Relaxed structures from a DFT study of In on Hf's site near the interface of amorphous HfO2 on amorphous InGaZn4O7

They can include metastable forms and reference structures, such as a clean host or a free molecule. Learned potentials proposed many of the starting structures, and made any amorphous part.

A periodic cell (Ga22Hf79In23O314Zn88, net moment 1 μB), relaxed in HSE06:
526
Lattice="11 11 0 -11 11 0 0 0 26.5684" pbc="T T T"
O -6.608 8.572 0.12
O 4.391 8.584 0.108
O 2.928 6.471 0.646
O -0.046 7.108 0.558
O 2.935 17.451 0.637
O -0.058 18.105 0.553
In 1.536 2.507 0.798
In 1.484 13.514 0.822
O -4.235 8.945 0.935
O 6.76 8.948 0.92
O -1.284 9.487 0.904
O -1.285 20.493 0.888
Zn 0.154 10.787 1.043
Zn 0.163 21.787 1.043
Zn -3.659 7.083 1.114
Zn -3.659 18.089 1.11
O -4.842 5.531 1.315
O -4.836 16.538 1.327
O 1.306 4.454 1.418
Zn -8.147 8.356 1.419
Zn 2.858 8.359 1.424
Zn -5.081 12.763 1.42
Zn 5.895 12.767 1.416
O -9.15 9.947 1.509
O 1.865 9.959 1.456
O -5.83 10.95 1.534
O 5.16 10.956 1.5
O 1.288 15.465 1.454
In -3.017 10.484 1.591
In 7.974 10.491 1.561
O -0.106 1.592 1.985
Zn 4.421 6.044 1.963
O -0.122 12.583 2.01
Zn 4.416 17.03 1.969
Zn 3.318 11.062 2.144
Zn -0.828 7.918 2.187
Zn -7.677 11.044 2.156
O 7.836 12.423 2.248
Zn -0.826 18.922 2.186
O -3.163 12.409 2.305
O -8.347 12.862 2.432
Zn -5.47 9.134 2.529
Zn 5.523 9.145 2.506
O 2.633 12.872 2.451
O -5.556 14.191 2.605
O 5.411 14.207 2.583
Ga -1.68 2.352 2.725
O -2.102 4.112 2.67
Zn -4.081 4.351 2.695
O -2.093 15.115 2.684
Zn -4.071 15.363 2.703
O -2.566 7.232 2.785
Ga -1.685 13.354 2.758
O -2.564 18.233 2.784
O -6.792 7.805 2.871
O 4.211 7.809 2.875
Zn 1.488 5.165 3.162
Zn 1.48 16.17 3.196
O 3.467 5.403 3.578
O 0.13 6.497 3.649
O -3.96 9.944 3.588
O 7.046 9.953 3.57
O 3.46 16.417 3.61
Zn 0.999 1.834 3.68
Zn 0.997 12.853 3.704
In -7.247 14.208 3.708
In 3.745 14.207 3.722
O 0.125 17.503 3.669
O -0.739 9.165 3.933
O -0.746 20.165 3.928
O -7.018 10.582 4.022
O 3.98 10.599 4.007
In -1.953 5.691 4.109
In -1.946 16.696 4.122
O 1.734 3.515 4.388
Zn -2.781 8.665 4.423
Zn 8.208 8.66 4.41
Zn -5.223 11.236 4.398
Zn 5.781 11.207 4.415
O 1.739 14.532 4.428
O -1.039 1.874 4.47
O -1.023 12.885 4.497
O -3.904 4.875 4.614
Ga 3.594 7.024 4.611
O 2.189 8.371 4.59
O -3.895 15.883 4.622
Ga 3.608 18.047 4.606
O 2.182 19.356 4.606
Zn -0.855 10.949 4.716
Zn 10.129 10.943 4.72
Ga 0.413 7.941 4.769
Ga 0.397 18.952 4.786
O -5.986 13.085 5.04
O 5.024 13.081 5.035
O -9.728 11.307 5.086
O 1.282 11.317 5.094
Ga -8.267 10.036 5.179
Ga 2.74 10.044 5.171
Zn -4.622 14.367 5.489
Zn 6.367 14.372 5.498
O -2.718 7.187 5.662
O -5.947 7.407 5.687
O 5.041 7.392 5.696
O -2.719 18.198 5.671
O -0.957 4.955 5.84
Zn 1.044 4.674 5.851
Zn 1.058 15.694 5.903
O -0.948 15.967 5.861
Zn -1.433 3.053 6.069
O 2.382 6.084 6.143
Zn -4.48 6.155 6.063
O -2.106 10.44 6.103
O 8.9 10.437 6.123
Zn -1.423 14.067 6.094
Zn -4.477 17.157 6.063
O 2.389 17.105 6.262
O 6.004 10.843 6.405
O -4.992 10.875 6.394
Ga 1.188 1.35 6.637
O 0.098 7.936 6.577
Ga 1.195 12.356 6.648
O 0.075 18.947 6.592
Zn -5.647 9.001 6.748
O -3.223 13.44 6.731
O 7.775 13.427 6.739
Zn 5.31 8.957 6.827
Zn -6.326 12.343 6.779
Zn 4.675 12.316 6.762
O 0.468 2.998 6.895
O -7.706 9.509 6.896
O 3.289 9.534 6.895
Ga -3.314 11.536 6.938
O 0.479 14.004 6.92
O -5.635 15.514 6.873
O 5.371 15.542 6.89
Ga 7.677 11.513 6.957
In -1.538 6.569 7.304
Zn -0.815 9.585 7.328
In -1.541 17.577 7.321
Zn 3.713 5.339 7.398
O -8.147 12.134 7.39
O 2.861 12.148 7.407
Zn -0.831 20.584 7.378
Zn 2.005 7.702 7.516
Zn 3.714 16.326 7.487
Zn 1.995 18.695 7.556
O 0.115 0.315 7.72
O 0.111 11.313 7.71
O -3.362 5.549 7.993
O -3.381 16.57 7.992
O -4.669 8.372 8.359
In -4.441 14.719 8.442
In 6.601 14.69 8.422
O 6.247 8.374 8.46
Ga -8.324 10.493 8.481
Ga 2.676 10.489 8.501
O -5.772 13.071 8.516
O 5.255 13.064 8.477
Zn 0.632 3.902 8.686
O -0.342 5.576 8.713
O 3.477 6.888 8.653
O -1.643 8.422 8.704
O -3.303 11.303 8.75
Zn 0.65 14.903 8.713
O -0.305 16.595 8.714
O 1.468 9.126 8.848
O 7.701 11.268 8.768
O 3.498 17.933 8.849
O -1.635 19.43 8.777
O 2.588 4.175 8.886
O 2.616 15.187 8.894
O 1.465 20.131 8.852
Zn -7.676 13.408 9.232
Zn 3.33 13.392 9.193
Ga 0.271 0.959 9.443
Ga 0.263 11.946 9.443
Zn -6.37 8.395 9.483
In -4.253 6.498 9.602
Zn 4.531 8.324 9.644
O -6.793 10.299 9.608
Zn -5.243 11.581 9.607
Zn 5.75 11.574 9.577
In -4.262 17.532 9.609
O 4.2 10.283 9.661
O -0.306 2.622 9.815
In -3.322 9.387 9.788
O -8.928 11.831 9.829
O 2.061 11.822 9.828
O -0.317 13.612 9.805
In 7.683 9.376 9.874
O 5.367 15.939 10.03
O -5.657 15.984 10.048
In -0.128 8.955 10.204
In -0.077 19.992 10.283
In 3.269 5.609 10.354
Ga -0.721 5.936 10.448
O -0.867 10.9 10.384
O 10.139 10.946 10.419
Zn -2.747 12.417 10.431
Zn 8.293 12.369 10.448
O 7.391 14.143 10.409
O -3.652 14.181 10.409
In 3.317 16.557 10.446
Ga -0.692 16.951 10.444
O -2.537 17.149 10.847
O -2.564 6.125 10.868
O -4.924 8.029 10.857
O 0.497 7.18 10.988
O 6.258 8.036 10.984
O 4.099 13.143 11.009
O 0.525 18.179 11.046
O -4.083 11.035 11.091
O 6.872 11.059 11.091
O -6.934 13.192 11.082
O 3.713 7.485 11.322
Zn 5.582 14.396 11.351
Zn -5.444 14.466 11.409
O -2.079 8.902 11.456
In -7.636 11.076 11.549
O -1.997 19.956 11.542
Zn -2.545 4.283 11.638
In 3.385 11.015 11.557
Zn -2.559 15.308 11.626
O -0.53 4.581 11.703
O -0.556 15.586 11.694
Zn -0.211 2.638 11.774
Zn -0.227 13.656 11.766
O -9.353 9.881 11.932
O 1.65 9.927 11.988
O 3.711 17.989 12.039
O 2.462 4.822 12.141
Zn 2.025 8.029 12.08
O 2.329 15.652 12.065
Zn -1.582 10.659 12.219
Zn 2.039 19.015 12.151
Zn 9.524 10.674 12.319
O -1.924 12.648 12.291
O 9.11 12.627 12.343
Zn 2.766 2.838 12.428
Zn 2.756 13.724 12.362
Zn -2.714 7.416 12.497
Zn -2.653 18.403 12.467
Ga 5.112 7.936 12.588
Ga -5.832 8.007 12.577
O -6.255 9.808 12.584
O 4.799 9.762 12.898
Zn -4.599 10.842 12.947
Zn 6.346 10.983 12.913
O 1.066 1.919 12.989
O 1.046 12.887 12.953
Zn 0.644 5.417 13.05
Zn 0.512 16.5 13.086
O -5.797 15.103 13.246
O 5.167 15.074 13.174
O -4.442 7.076 13.398
O 3.811 12.08 13.382
O 6.67 7.254 13.491
O -7.285 11.993 13.493
O -2.829 15.149 13.547
O -2.784 4.141 13.567
O 1.291 7.17 13.639
Zn 3.462 16.152 13.626
Zn -9.793 10.929 13.695
Zn 1.05 10.867 13.674
O -4.46 12.655 13.814
O 6.589 12.728 13.828
O -1.426 17.616 13.834
O 1.397 18.15 13.757
Zn -4.471 5.159 13.949
Zn 3.577 5.229 13.856
O -1.531 6.689 13.879
O -0.809 10.011 13.857
Ga -2.74 13.32 13.868
Ga 8.331 13.322 13.911
O -0.629 21.025 13.935
O 4.076 7.208 14.022
Zn -4.49 16.264 13.986
Zn -0.333 8.144 14.24
O 7.501 10.034 14.248
O -3.82 9.642 14.302
O 2.961 3.281 14.404
O 2.959 14.254 14.397
Zn -0.314 19.095 14.41
O -0.045 4.301 14.636
Zn -6.85 10.313 14.606
Zn 4.001 10.532 14.627
O -0.064 15.248 14.625
O -6.427 8.217 14.673
Hf -6.195 13.292 14.714
Hf 4.844 13.39 14.667
O 2.309 9.708 14.868
O -8.719 9.771 14.897
Hf 1.159 2.727 15.048
Hf 1.152 13.688 14.967
O -1.69 12.542 15.174
O -1.572 1.671 15.255
Hf -1.707 5.294 15.328
Hf 2.491 7.612 15.293
Hf -1.732 16.223 15.321
Hf 2.633 18.745 15.348
Hf -2.234 10.375 15.386
Hf -4.462 7.897 15.517
In 6.913 7.923 15.521
O 1.037 11.816 15.522
O 3.106 16.782 15.462
O -3.733 5.947 15.611
Hf 9.183 10.497 15.554
O -10 11.851 15.631
O 2.709 5.686 15.729
O -3.731 16.893 15.681
O 0.584 7.989 16.03
O -6.214 11.71 16.039
O 4.824 11.776 15.984
O -2.125 19.466 15.957
O -2.516 8.401 16.121
O -5.97 14.746 16.131
O 5.095 14.846 16.054
O 0.728 18.996 16.137
O -2.832 3.826 16.243
O -2.842 14.737 16.201
O 7.647 11.424 16.534
O -0.724 10.046 16.635
O -3.443 11.467 16.598
O 5.833 9.045 16.817
Hf 1.349 10.214 16.811
O 1.835 14.288 16.802
O 1.849 3.26 16.874
Hf -9.52 10.253 16.917
O -5.604 6.585 17.033
O -5.099 9.114 17.038
O -0.574 21.057 16.994
O -1.18 6.06 17.116
O 5.156 6.307 17.083
O 2.935 8.641 17.064
O -7.973 8.759 17.109
O -1.187 17.007 17.062
Hf -2.261 13.088 17.223
Hf 3.352 15.657 17.156
Hf 3.364 4.693 17.328
Hf 8.739 13.191 17.283
Hf -4.417 4.78 17.382
Hf -0.895 8.054 17.43
Hf -4.445 15.691 17.382
Hf 5.878 11.032 17.593
Hf -0.652 18.912 17.596
Hf -5.155 11.082 17.694
O 1.924 11.658 18.032
O -0.749 14.485 18.028
O -0.757 3.565 18.058
Hf 4.466 7.829 18.108
Hf -6.496 7.934 18.198
O -9.052 11.692 18.162
O -0.877 12.018 18.331
O -3.739 13.84 18.344
O 7.199 13.874 18.327
O -0.9 1.113 18.376
O 2.963 17.24 18.374
Hf 0.894 2.305 18.535
Hf 0.894 13.258 18.502
O 4.863 15.274 18.505
O 2.997 6.279 18.616
O 0.478 9.256 18.554
O -6.074 15.234 18.613
O -3.314 16.828 18.726
O 0.786 20.073 18.671
O -3.306 5.848 18.756
O 4.757 9.844 18.85
O -2.134 19.617 18.906
O -2.182 8.644 18.955
O -6.3 9.9 18.992
O 7.442 11.26 18.985
O -3.554 11.244 19.071
Hf -1.425 5.155 19.212
O 5.077 12.458 19.157
O 2.29 14.785 19.193
Hf -1.442 16.069 19.167
O 0.158 17.571 19.174
O 2.316 3.82 19.253
O -5.883 12.496 19.265
O 0.251 6.753 19.381
Hf -1.699 10.612 19.596
Hf 9.281 10.608 19.573
O 5.613 7.42 19.82
O -5.365 7.428 19.862
Hf 4.155 14.19 20.066
Hf 1.802 16.634 20.098
Hf 1.786 5.626 20.243
Hf -6.796 14.252 20.172
Hf -3.334 18.642 20.248
Hf -3.336 7.675 20.311
Hf -3.796 12.988 20.342
Hf 7.153 12.978 20.304
O -2.38 3.621 20.355
Hf 1.034 8.732 20.372
O -2.344 14.59 20.396
O 0.585 2.026 20.535
Hf 4.351 10.909 20.478
O 0.627 12.947 20.501
Hf 1.197 19.901 20.55
O 2.393 10.251 20.562
Hf -6.601 11.005 20.605
O -8.563 10.425 20.689
O 2.721 18.523 20.719
O -0.115 4.641 20.797
O -0.078 15.62 20.764
O -2.036 12.101 20.885
O 8.913 12.109 20.853
O -2.052 17.354 20.943
O -2.058 6.373 20.982
O 2.592 7.513 20.955
O -0.151 10.284 21.017
O -0.182 21.351 21.001
O 3.33 12.601 21.131
O 5.853 14.383 21.105
O 8.308 9.5 21.239
O -7.628 12.709 21.226
O -5.077 14.407 21.164
O 3.503 15.892 21.207
O 3.53 4.916 21.337
O -2.672 9.497 21.309
O 6.122 11.491 21.396
O -4.824 11.524 21.497
Hf -1.064 2.737 21.576
Hf -0.971 13.71 21.578
Hf 4.705 7.314 21.684
Hf -6.304 7.375 21.702
O 4.731 9.392 21.82
Hf 1.588 11.68 21.833
O -6.256 9.428 21.899
Hf -9.409 11.861 21.896
O -0.051 18.913 22.047
O -0.055 7.906 22.061
O 6.724 7.939 22.137
O -4.28 7.945 22.189
O 1.376 16.864 22.333
O 1.353 5.776 22.427
Hf -0.833 5.883 22.54
Hf -0.817 16.854 22.471
O -5.275 5.855 22.641
O 5.784 5.856 22.658
Hf -4.37 9.998 22.725
Hf 6.604 9.992 22.654
O -3.148 13.512 22.722
O 7.825 13.526 22.659
O 1.628 3.019 22.888
Hf -1.07 9.821 22.87
O -0.16 12.097 22.943
O 1.686 14.138 22.905
Hf -1.079 20.842 22.854
O -0.186 1.083 22.999
O -9.505 9.65 22.969
O 1.506 9.698 22.999
Hf -4.463 15.037 23.03
Hf 6.491 15.04 22.974
Hf 2.885 15.575 23.139
O -0.755 3.894 23.236
Hf 2.841 4.462 23.231
O -0.711 14.899 23.219
O 3.645 7.316 23.409
Hf 1.613 7.647 23.373
O 3.571 18.298 23.382
O -2.749 5.455 23.48
O 8.28 10.856 23.521
O -2.718 16.451 23.483
Hf 1.523 18.626 23.467
O -2.693 10.834 23.587
O 4.586 14.441 23.619
O -8.481 11.84 23.746
O -6.399 14.425 23.65
O -2.128 8.21 23.777
O 2.392 11.913 23.763
O -2.143 19.245 23.771
Hf -3.892 7.059 24.124
Hf -3.886 18.065 24.091
O 5.716 11.59 24.218
O -5.268 11.574 24.28
Hf 0.406 2.444 24.532
O -0.007 6.719 24.488
O -4.908 8.881 24.517
O 6.089 8.891 24.471
Hf 0.511 13.425 24.492
O -0.052 17.696 24.498
Hf 7.709 12.453 24.623
Hf -3.228 12.462 24.661
O -0.26 9.702 24.8
Hf 4.052 12.83 24.846
O 2.427 16.668 24.826
O -0.243 20.686 24.776
Zn -1.935 4.12 24.933
O 2.475 5.635 24.851
Hf -6.909 12.802 24.873
Zn -1.871 15.105 24.916
Hf -9.167 10.395 24.971
Hf 1.82 10.385 24.995
O -3.832 14.525 25.02
O 7.126 14.529 24.96
O -1.454 13.062 25.136
O -1.526 2.075 25.168
O 2.134 8.371 25.225
O -5.408 6.091 25.255
O 5.614 6.093 25.26
O 2.138 19.395 25.268
O 2.35 2.912 25.454
Hf -7.104 7.125 25.465
Hf 3.913 7.119 25.468
O 2.379 13.901 25.532
Hf -1.13 8.083 25.648
O -0.064 4.115 25.736
O -0.018 15.078 25.741
Hf -1.156 19.092 25.651
O -7.352 10.988 25.821
O 3.658 10.984 25.751
O -2.803 6.997 25.923
O -2.817 18.012 25.912
O 0.835 0.879 26.024
Hf 5.553 10.146 26.049
O 0.839 11.873 26.046
Hf -5.441 10.147 26.093
O 7.273 11.341 26.288
O -3.725 11.369 26.341
Zn -5.111 15.375 26.289
Zn 5.871 15.367 26.272
Hf 1.077 5.647 26.372
O -5.961 13.599 26.42
O 5.064 13.576 26.382
Hf 1.071 16.631 26.39
